Relaxed structures from a DFT study of a C vacancy in a stack of amorphous HfO2 between Ti3AlC(001) electrodes

They can include metastable forms and reference structures, such as a clean host or a free molecule. Learned potentials proposed many of the starting structures, and made any amorphous part.

A periodic cell (Al24C15Hf63O126Ti56, net moment 0.8 μB), relaxed in r2SCAN:
284
Lattice="11.7866 0 0 0 11.7866 0 0.6227 -0.4848 26.7096" pbc="T T T"
Al 10.192 2.451 0.035
Ti 1.804 8.121 0.003
Al 7.437 11.084 0.018
Al 4.396 2.148 0.073
Al 1.621 10.868 0.072
Al 7.403 5.138 0.242
Al 4.547 7.98 0.161
Ti 0.066 6.661 1.825
Ti 8.941 9.598 1.786
Ti 8.929 0.807 1.938
Ti 0.057 3.702 1.933
Ti 2.985 3.674 1.882
Ti 8.976 6.707 1.949
Ti 2.986 0.679 2.031
Ti 5.941 0.713 1.959
C 1.538 2.194 1.994
C 4.486 5.13 2.044
C 10.373 5.187 1.962
Ti 2.98 6.56 2.032
C 7.466 8.111 1.973
Ti 0.098 9.593 1.994
Ti 5.991 9.573 1.987
C 4.473 11.009 1.972
C 10.385 11.066 2.004
C 7.41 2.216 2.064
Ti 8.881 3.721 2.128
C 1.547 8.085 2.083
Ti 0.084 0.722 2.21
Ti 5.92 3.635 2.166
Ti 5.987 6.616 2.203
Ti 3.064 9.497 2.165
Al 4.474 2.148 4.118
Ti 7.424 2.071 4.133
Al 10.365 2.234 4.103
Ti 1.594 2.317 4.074
Al 1.524 5.133 4.11
Ti 4.344 5.058 4.128
Al 7.473 5.14 4.101
Ti 10.519 5.232 4.067
Ti 1.474 7.959 4.135
Al 4.506 8.103 4.112
Al 10.404 8.125 4.06
Ti 7.53 8.26 4.055
Al 1.564 11.027 4.125
Ti 10.231 11.014 4.096
Ti 4.61 11.073 4.082
Al 7.413 11.058 4.101
Ti 5.966 6.615 5.976
Ti 11.794 0.787 6.069
C 1.556 2.175 6.109
Ti 5.961 3.65 6.122
Ti 8.953 3.634 6.147
C 10.393 5.179 6.133
Ti 8.924 6.668 6.051
C 7.393 8.123 6.119
Ti 3.113 9.578 6.088
Ti 11.832 9.577 6.119
Ti 3.056 0.67 6.151
C 7.393 2.18 6.214
C 4.5 5.126 6.221
Ti 3.011 6.58 6.223
C 1.575 8.129 6.203
C 10.359 11.073 6.173
Ti 5.893 0.663 6.286
Ti 3.087 3.583 6.334
Ti 11.892 3.705 6.301
Ti 5.931 9.649 6.26
Ti 8.83 9.632 6.302
Ti 8.852 0.722 6.37
Ti 11.894 6.632 6.376
Al 7.45 5.208 7.939
Al 4.589 7.954 8.006
Al 10.313 8.11 8.042
Al 1.49 11.082 7.963
Al 1.693 5.111 8.095
Al 4.469 1.998 8.204
Ti 1.548 2.071 8.159
Al 10.391 2.243 8.216
Ti 10.181 5.219 8.193
Ti 7.445 7.924 8.202
Ti 1.786 8.47 8.225
Al 7.274 11.103 8.224
Ti 7.387 2.433 8.295
Ti 4.837 5.016 8.312
Ti 10.396 10.94 8.277
Ti 4.171 10.967 8.421
O 4.06 1.039 9.921
O 1.641 5.295 9.918
Hf 11.934 6.907 9.94
O 6.677 11.197 9.941
O 1.286 2.258 10.083
O 10.548 2.627 10.063
O 10.665 5.308 10.097
Hf 3.388 6.563 10.225
O 7.423 8.075 10.242
O 4.178 10.029 10.182
O 10.203 10.788 10.244
O 7.337 2.416 10.29
O 4.736 4.958 10.603
O 1.865 8.046 10.626
Hf 6.558 6.141 10.784
Hf 9.336 8.963 10.771
Hf 11.244 0.694 10.866
Hf 0.278 3.951 10.866
Hf 5.941 1.036 10.995
O 1.332 11.586 10.953
Hf 5.958 9.524 11.053
O 5.003 7.53 11.169
Hf 2.465 9.958 11.207
Hf 2.679 1.574 11.443
O 8.291 5.24 11.417
O 10.921 7.912 11.409
Hf 8.718 3.159 11.65
O 9.525 1.33 11.831
O 0.403 5.863 11.991
O 8.08 10.092 12.003
O 4.534 2.419 12.058
O 2.156 3.59 12.134
O 5.385 11.17 12.162
O 10.588 3.959 12.393
Hf 10.062 6.061 12.438
O 8.732 7.646 12.516
O 0.784 1.617 12.574
O 3.091 6.303 12.588
O 2.961 -0.066 12.741
O 7.125 1.054 12.662
Hf 4.124 4.301 12.681
O 10.975 11.402 12.693
O 3.646 9.179 12.778
O 1.099 9.533 12.849
O 6.174 8.698 12.925
Hf 8.945 -0.151 13.025
O 5.76 5.648 12.973
Hf 1.129 7.504 12.976
O 7.589 3.475 13.265
Hf 4.619 7.513 13.461
Hf 1.005 11.477 13.546
Hf 7.876 8.725 13.936
Hf 1.04 3.092 14.05
O 11.19 7.052 13.993
Hf 4.58 10.814 13.974
O 9.537 9.951 14.246
O 9.135 5.543 14.34
Hf 6.772 1.878 14.482
O 2.967 3.994 14.491
O 8.696 1.032 14.623
Hf 7.047 5.015 14.582
O 6.822 10.601 14.563
O 4.836 0.969 14.748
O 5.423 3.521 14.666
O 11.242 2.292 14.786
O 2.042 7.582 14.776
O 6.89 7.196 14.93
O 2.051 1.56 15.005
O 4.652 8.95 15.16
O 2.726 10.728 15.212
O 0.711 4.93 15.266
O 4.329 6.487 15.322
O 11.991 11.119 15.364
Hf 10.664 5.899 15.654
Hf 3.813 2.528 15.767
O 7.946 3.231 15.754
Hf 2.559 5.678 15.882
Hf 10.581 9.803 15.936
Hf 9.813 1.979 16.026
Hf 2.821 8.89 16.116
O 8.588 8.973 16.332
Hf 7.551 10.833 16.423
O 9.556 -0.279 16.542
O 6.787 0.917 16.465
O 10.242 4.003 16.593
O 6.617 5.255 16.634
O 11.12 7.84 16.629
Hf 5.786 7.505 16.673
Hf 1.669 0.077 16.814
O 3.479 4.317 16.989
O 9.184 6.274 17.034
O 6.161 9.653 17.241
O 2.007 7.089 17.349
O 1.37 9.818 17.294
O 11.518 1.054 17.366
O 2.252 2.059 17.425
Hf 8.402 4.435 17.401
O 4.925 2.379 17.587
O 3.657 -0.186 17.677
O 3.954 8.695 17.848
O 8.96 1.927 18.003
O 4.736 6.376 17.961
Hf 9.104 7.998 18.12
O 10.438 9.763 18.131
O 7.125 7.397 18.278
Hf 6.897 1.499 18.359
Hf 5.026 4.409 18.399
Hf 0.469 8.348 18.396
O 7.866 11.426 18.497
Hf 9.905 0.026 18.59
Hf 0.562 2.435 18.71
O 6.993 3.535 18.696
Hf 4.936 10.332 18.717
Hf 3.522 1.468 19.049
O 1.642 0.305 19.137
O 11.803 4.299 19.086
O 8.942 4.968 19.304
Hf 3.325 7.12 19.272
O 10.715 7.249 19.379
O 5.438 0.503 19.492
O 10.869 1.565 19.821
O 3.526 5.188 19.785
O 1.471 7.437 19.894
O 2.043 2.747 20
O 8.501 8.565 19.993
O 4.796 2.987 20.094
O 6.083 5.354 20.119
O 0.468 9.697 20.058
Hf 10.668 5.334 20.235
O 6.202 9.586 20.187
Hf 6.739 7.387 20.294
O 3.575 9.981 20.274
O 9.373 -0.365 20.644
O 7.654 1.926 20.742
Hf 7.65 4.092 20.671
O 4.69 7.622 20.689
Hf 1.852 10.985 20.931
O 3.451 0.884 21.117
Hf 9.626 1.538 21.337
O 9.668 3.687 21.434
O 8.07 6.123 21.427
Hf 8.029 10.018 21.354
Hf 4.522 4.794 21.544
Hf 11.622 8.344 21.486
Hf 5.366 1.527 21.576
O 0.834 0.745 21.812
O 11.308 6.227 21.908
Hf 4.828 9.465 21.93
Hf 1.911 2.449 21.978
O 6.181 11.321 22.067
O 6.267 3.498 22.208
O 6.869 8.404 22.265
O 9.825 8.881 22.262
O 3.729 3.146 22.498
O 0.576 3.839 22.604
O 3.047 5.649 22.62
O 1.361 7.712 22.562
O 0.651 10.106 22.601
O 5.662 6.044 22.833
O 3.202 10.565 22.757
O 10.515 1.664 23.094
Hf 7.512 6.612 23.298
O 8.361 10.7 23.278
Hf 1.114 5.824 23.405
O 4.022 8.262 23.357
Hf 10.407 3.812 23.565
O 5.134 1.353 23.654
O 8.406 4.634 23.663
Hf 12.086 0.216 23.773
O 2.169 1.528 23.891
Hf 2.079 9.019 23.91
Hf 6.886 -0.082 24.174
Hf 6.839 3.507 24.279
Hf 4.149 6.434 24.29
Hf 9.679 9.266 24.282
Hf 3.658 -0.018 24.593
O 7.726 1.755 24.594
O 4.99 4.447 24.647
O 11.291 5.309 24.586
O 5.299 10.533 24.567
Hf 3.555 2.991 24.71
O 8.438 7.686 24.684
O 10.696 10.927 24.682
O 2.191 7.091 24.8
O 11.369 8.253 24.753
O 2.241 4.538 24.858
O 1.744 10.884 24.907
O 10.333 3.086 25.37
O 11.958 1.027 25.68
Ti 10.924 4.688 26.547
Al 11.219 7.778 26.53
Ti 7.905 7.49 26.593
Ti 5.164 10.285 26.595
Ti 1.828 1.534 26.66
Ti 7.95 1.81 26.693
Al 2.106 4.615 26.704
Ti 5.39 4.698 26.677
Ti 11.115 10.993 26.656
